Relaxed structures: P3121 Te(10-10) on P42/mnm TiO2(110)

3 cells of Te(10-10) on 4 of TiO2(110), with [0001] along [001]; the film is strained by −0.6% and −3.2% in the plane and +2.3% along its normal. The learned potential PET-MAD placed the film on the substrate, for up to three pairs of terminations. DFT then relaxed up to 6 Å on each side of the interface, with the rest of the substrate held and the rest of the film rigid, and the same atoms of each slab alone.

The interface (O96Te54Ti48), relaxed in r2SCAN+rVV10:
198
Lattice="5.9148 0 0 0 12.9754 0 0 0 57.6" pbc="T T F"
O 0.01 6.484 7.243
O 2.968 6.484 7.243
O 0.01 12.972 7.243
O 2.968 12.972 7.243
Ti 1.497 0.003 8.305
Ti 4.454 0.003 8.305
Ti 1.497 6.491 8.305
Ti 4.454 6.491 8.305
O 1.484 2.026 8.371
O 4.441 2.026 8.371
O 1.485 4.46 8.377
O 4.442 4.46 8.377
O 1.484 8.514 8.371
O 4.441 8.514 8.371
O 1.485 10.948 8.377
O 4.442 10.948 8.377
Ti 0.004 3.245 8.699
Ti 2.961 3.245 8.699
Ti 0.004 9.732 8.699
Ti 2.961 9.732 8.699
O 0 0.003 9.782
O 2.958 0.003 9.782
O 0 6.491 9.782
O 2.958 6.491 9.782
O 0 3.242 10.496
O 2.957 3.242 10.496
O 0 9.73 10.496
O 2.957 9.73 10.496
Ti 0.012 -0.001 11.634
Ti 2.969 -0.001 11.634
Ti 0.012 6.487 11.634
Ti 2.969 6.487 11.634
O 1.478 1.298 11.743
O 4.436 1.298 11.743
O 1.478 5.187 11.742
O 4.435 5.187 11.742
O 1.478 7.786 11.743
O 4.436 7.786 11.743
O 1.478 11.675 11.742
O 4.435 11.675 11.742
Ti 1.478 3.243 11.854
Ti 4.436 3.243 11.854
Ti 1.478 9.731 11.854
Ti 4.436 9.731 11.854
O 0 3.244 13.03
O 2.957 3.244 13.03
O 0 9.732 13.03
O 2.957 9.732 13.03
O 0 0 13.734
O 2.957 0 13.734
O 0 6.488 13.734
O 2.957 6.488 13.734
Ti 1.479 0 15.004
Ti 4.436 0 15.004
O 1.479 1.974 15.004
O 4.436 1.974 15.004
Ti 0 3.244 15.004
Ti 2.957 3.244 15.004
O 1.479 4.514 15.004
O 4.436 4.514 15.004
Ti 1.479 6.488 15.004
Ti 4.436 6.488 15.004
O 1.479 8.462 15.004
O 4.436 8.462 15.004
Ti 0 9.732 15.004
Ti 2.957 9.732 15.004
O 1.479 11.001 15.004
O 4.436 11.001 15.004
O 0 0 16.274
O 2.957 0 16.274
O 0 6.488 16.274
O 2.957 6.488 16.274
O 0 3.244 16.978
O 2.957 3.244 16.978
O 0 9.732 16.978
O 2.957 9.732 16.978
Ti 0 0 18.248
Ti 2.957 0 18.248
O 1.479 1.27 18.248
O 4.436 1.27 18.248
Ti 1.479 3.244 18.248
Ti 4.436 3.244 18.248
O 1.479 5.218 18.248
O 4.436 5.218 18.248
Ti 0 6.488 18.248
Ti 2.957 6.488 18.248
O 1.479 7.758 18.248
O 4.436 7.758 18.248
Ti 1.479 9.732 18.248
Ti 4.436 9.732 18.248
O 1.479 11.705 18.248
O 4.436 11.705 18.248
O 0 3.244 19.518
O 2.957 3.244 19.518
O 0 9.732 19.518
O 2.957 9.732 19.518
O 0 0 20.222
O 2.957 0 20.222
O 0 6.488 20.222
O 2.957 6.488 20.222
Ti 1.477 6.433 21.409
Ti 4.435 6.432 21.408
Ti 1.478 12.923 21.408
Ti 4.435 12.923 21.408
O 1.479 1.948 21.507
O 4.435 1.948 21.503
O 1.479 4.539 21.499
O 4.436 4.538 21.496
O 1.479 8.435 21.498
O 4.435 8.436 21.497
O 1.48 11.026 21.493
O 4.435 11.024 21.492
Ti 2.957 3.201 21.596
Ti 5.913 3.2 21.599
Ti 2.957 9.687 21.577
Ti 5.912 9.688 21.583
O 2.96 -0.001 22.771
O 2.959 6.489 22.774
O 5.913 6.49 22.773
O 5.911 12.973 22.767
O 2.957 9.732 23.45
O 5.914 9.735 23.447
O 2.962 3.254 23.461
O 5.908 3.252 23.459
Ti 2.956 0.012 24.574
Ti 5.913 0.006 24.569
Ti 2.956 6.495 24.575
Ti 5.913 6.5 24.575
O 1.476 1.232 24.856
O 4.438 1.224 24.899
Ti 1.482 3.252 24.914
Ti 4.433 3.253 24.934
O 1.478 5.276 24.882
O 4.436 5.281 24.913
O 1.478 7.714 24.893
O 4.434 7.718 24.888
Ti 1.482 9.747 24.876
Ti 4.428 9.743 24.915
O 1.477 11.767 24.876
O 4.435 11.764 24.878
O 0.005 3.245 25.999
O 2.952 3.237 26.001
O 0.004 9.747 25.977
O 2.947 9.759 25.979
Te 1.153 0.805 28.39
Te 1.139 5.121 28.502
Te 1.181 9.403 28.552
Te 5.088 12.003 29.342
Te 5.027 3.401 29.437
Te 5.059 7.714 29.485
Te 3.098 0.814 30.399
Te 3.058 5.171 30.525
Te 3.08 9.501 30.575
Te 1.03 3.04 32.375
Te 1.032 7.378 32.385
Te 1.028 11.702 32.39
Te 4.943 1.29 33.421
Te 4.943 5.615 33.421
Te 4.943 9.94 33.421
Te 2.975 3.051 34.456
Te 2.975 7.376 34.456
Te 2.975 11.701 34.456
Te 1.006 0.893 36.338
Te 1.006 5.218 36.338
Te 1.006 9.543 36.338
Te 4.943 3.452 37.377
Te 4.943 7.777 37.377
Te 4.943 12.102 37.377
Te 2.975 0.889 38.412
Te 2.975 5.214 38.412
Te 2.975 9.539 38.412
Te 1.006 3.055 40.294
Te 1.006 7.38 40.294
Te 1.006 11.706 40.294
Te 4.943 1.29 41.333
Te 4.943 5.615 41.333
Te 4.943 9.94 41.333
Te 2.975 3.051 42.368
Te 2.975 7.376 42.368
Te 2.975 11.701 42.368
Te 1.006 0.893 44.25
Te 1.006 5.218 44.25
Te 1.006 9.543 44.25
Te 4.943 3.452 45.289
Te 4.943 7.777 45.289
Te 4.943 12.102 45.289
Te 2.932 0.872 46.317
Te 2.932 5.197 46.317
Te 2.932 9.523 46.317
Te 0.799 3.017 48.289
Te 0.799 7.342 48.289
Te 0.799 11.667 48.289
Te 4.73 1.262 49.415
Te 4.73 5.587 49.415
Te 4.73 9.912 49.415
Te 2.713 2.97 50.356
Te 2.713 7.295 50.356
Te 2.713 11.62 50.356

The strained slab of P3121 Te(10-10) alone (Te54), relaxed in r2SCAN+rVV10:
54
Lattice="5.9148 0 0 0 12.9754 0 0 0 35.84" pbc="T T F"
Te 1.171 0.867 6.978
Te 1.17 5.191 6.979
Te 1.17 9.516 6.979
Te 5.073 3.467 7.942
Te 5.074 7.792 7.942
Te 5.074 12.117 7.941
Te 3.093 0.912 9.005
Te 3.092 5.237 9.007
Te 3.093 9.562 9.006
Te 0.995 3.092 10.953
Te 0.995 7.417 10.954
Te 0.995 11.742 10.954
Te 4.891 1.349 11.988
Te 4.891 5.675 11.988
Te 4.891 10 11.988
Te 2.924 3.111 13.023
Te 2.924 7.436 13.023
Te 2.924 11.761 13.023
Te 0.954 0.953 14.905
Te 0.954 5.278 14.905
Te 0.954 9.603 14.905
Te 4.891 3.512 15.944
Te 4.891 7.837 15.944
Te 4.891 12.162 15.944
Te 2.924 0.948 16.979
Te 2.924 5.274 16.979
Te 2.924 9.599 16.979
Te 0.954 3.115 18.861
Te 0.954 7.44 18.861
Te 0.954 11.765 18.861
Te 4.891 1.349 19.9
Te 4.891 5.675 19.9
Te 4.891 10 19.9
Te 2.924 3.111 20.936
Te 2.924 7.436 20.936
Te 2.924 11.761 20.936
Te 0.954 0.953 22.817
Te 0.954 5.278 22.817
Te 0.954 9.603 22.817
Te 4.891 3.512 23.856
Te 4.891 7.837 23.856
Te 4.891 12.162 23.856
Te 2.88 0.932 24.884
Te 2.88 5.257 24.884
Te 2.88 9.582 24.884
Te 0.748 3.076 26.856
Te 0.748 7.402 26.856
Te 0.748 11.727 26.856
Te 4.678 1.321 27.982
Te 4.678 5.646 27.982
Te 4.678 9.972 27.982
Te 2.661 3.03 28.923
Te 2.661 7.355 28.923
Te 2.661 11.68 28.923
